Relaxed structures from a DFT study of As on Si's site next to interstitial F in SiO2 (P3221)

They can include metastable forms, forms that only their symmetry keeps from distorting, and reference structures, such as a clean host or a free molecule. Many lattices were held, and may come from another functional. Learned potentials proposed many of the starting structures, and made any amorphous part.

A supercell with the defect (1 As, 1 F, 96 O and 47 Si atoms, charge +1, net moment 1 μB), relaxed in HSE06:
145
Lattice="-12.2981 4.2602 0 -2.4596 -12.7805 0 7.3788 4.2602 10.8321" pbc="T T T"
Si -6.126 -10.481 0
Si -10.979 -1.967 0.021
Si -8.504 2.235 0.03
O -4.63 -10.287 0.564
O -7.09 -6.022 0.634
O -2.164 -6.006 0.643
O -4.592 -1.805 0.64
O -11.985 2.567 0.61
O -12.006 -6.011 0.659
O -9.526 -1.721 0.662
O -7.084 2.456 0.731
O -2.182 -11.061 1.072
O -9.547 -6.767 1.148
O -4.63 -6.758 1.146
O -9.58 1.721 1.122
O -11.991 -2.467 1.168
O -7.067 -2.501 1.16
O -4.603 1.802 1.212
O -2.133 -2.549 1.267
Si -3.627 -10.783 1.728
Si -10.992 -6.518 1.809
Si -6.086 -6.521 1.793
Si -1.159 -6.52 1.797
Si -8.521 -2.252 1.811
Si -10.993 1.982 1.817
Si -3.653 -2.258 1.86
Si -6.054 1.991 1.88
O -11.517 -7.901 2.447
O -1.649 -7.927 2.4
O -9.053 -3.632 2.444
O 0.696 -3.635 2.394
O -1.693 0.616 2.37
O -6.603 -7.898 2.451
O -4.133 -3.636 2.512
O -6.525 0.596 2.528
O -3.535 -9.673 2.892
O 1.373 -1.147 2.945
O -10.908 -5.405 2.972
O -6.017 -5.4 2.953
O -1.118 -5.417 2.978
O -8.438 -1.141 2.975
O -3.551 -1.112 2.975
O -6.003 3.121 3.027
Si -7.52 -8.504 3.632
Si -2.596 -8.542 3.55
Si -9.984 -4.252 3.608
Si -5.095 -4.281 3.643
Si -0.186 -4.266 3.603
Si -2.586 0.034 3.58
Si -9.988 4.257 3.606
Si -7.507 -0.019 3.653
O -3.524 -7.384 4.174
O -10.928 -3.116 4.247
O 1.351 1.119 4.24
O -3.5 1.18 4.235
O -8.454 -7.362 4.275
O -6.031 -3.144 4.288
O -1.099 -3.115 4.255
O -8.456 1.134 4.256
O -1.685 -9.158 4.729
O 0.798 -4.865 4.728
O -1.611 -0.584 4.703
O -9.047 -4.857 4.778
O -4.179 -4.924 4.804
O -6.621 -0.653 4.841
O -9.064 3.627 4.763
O -4.113 3.673 4.795
Si -3.616 -6.319 5.375
Si -8.538 -6.237 5.424
Si 1.303 -6.244 5.393
Si -1.117 -1.957 5.382
Si -8.53 2.255 5.415
Si -3.593 2.279 5.413
Si 1.296 2.251 5.387
Si -6.106 -2.043 5.466
O -9.54 -1.745 6.042
O 0.348 -1.749 6.011
O -7.071 2.511 6.049
O 2.763 2.486 6.013
O -2.188 -6.056 6.058
O -7.075 -5.999 6.071
O -4.648 -1.814 6.104
O -2.151 2.521 6.081
O -4.634 -6.91 6.492
O -4.611 1.749 6.548
O 0.297 -6.722 6.559
O -7.116 -2.559 6.618
O 2.779 -2.506 6.586
O -2.122 -2.386 6.56
O 0.312 1.775 6.571
O -7.076 6.053 6.595
Si -6.048 -6.57 7.156
Si -1.157 -6.506 7.215
Si 1.314 -2.256 7.203
Si -8.574 -2.247 7.229
Si -3.566 -2.198 7.229
Si -6.067 1.976 7.189
Si -1.134 2.022 7.23
Si 3.741 1.992 7.191
O 0.769 -3.628 7.845
O -6.596 0.605 7.835
O 3.243 0.613 7.846
O -1.627 -7.895 7.878
O 3.121 -7.846 7.903
O -3.936 -3.604 7.93
O -1.643 0.645 7.885
O -4.17 4.936 7.931
O -5.693 -5.406 8.267
O -1.11 -5.371 8.361
O 3.814 -5.385 8.378
O -3.553 -1.064 8.372
O 1.368 -1.139 8.367
O -5.981 3.083 8.369
O -1.056 3.142 8.389
O 3.761 3.108 8.368
F -7.51 -5.38 8.906
Si 2.141 -8.47 8.999
Si -0.177 -4.227 9.006
Si -7.526 0.003 9.008
Si -2.598 0.048 9.038
Si 2.308 -0.006 9.011
Si -5.08 4.215 9.034
Si -0.105 4.267 9.033
Si -4.892 -4.201 9.058
O -5.918 -3.12 9.634
O -1.111 -3.078 9.638
O 1.22 -7.351 9.668
O 3.852 -3.115 9.666
O 1.381 1.139 9.66
O -3.526 1.207 9.666
O -6.193 5.25 9.708
O -1.039 5.415 9.674
O -6.576 -0.629 10.149
O 0.734 -4.842 10.191
O -1.696 -0.592 10.211
O 3.248 -0.618 10.172
O 0.821 3.641 10.199
O -4.147 3.686 10.226
O -4.073 -4.873 10.256
O 5.414 3.691 10.327
Si -6.057 -2 10.802
Si -1.169 -1.985 10.825
Si 3.761 -1.999 10.825
Si 1.314 2.245 10.828
As 6.173 2.269 10.799
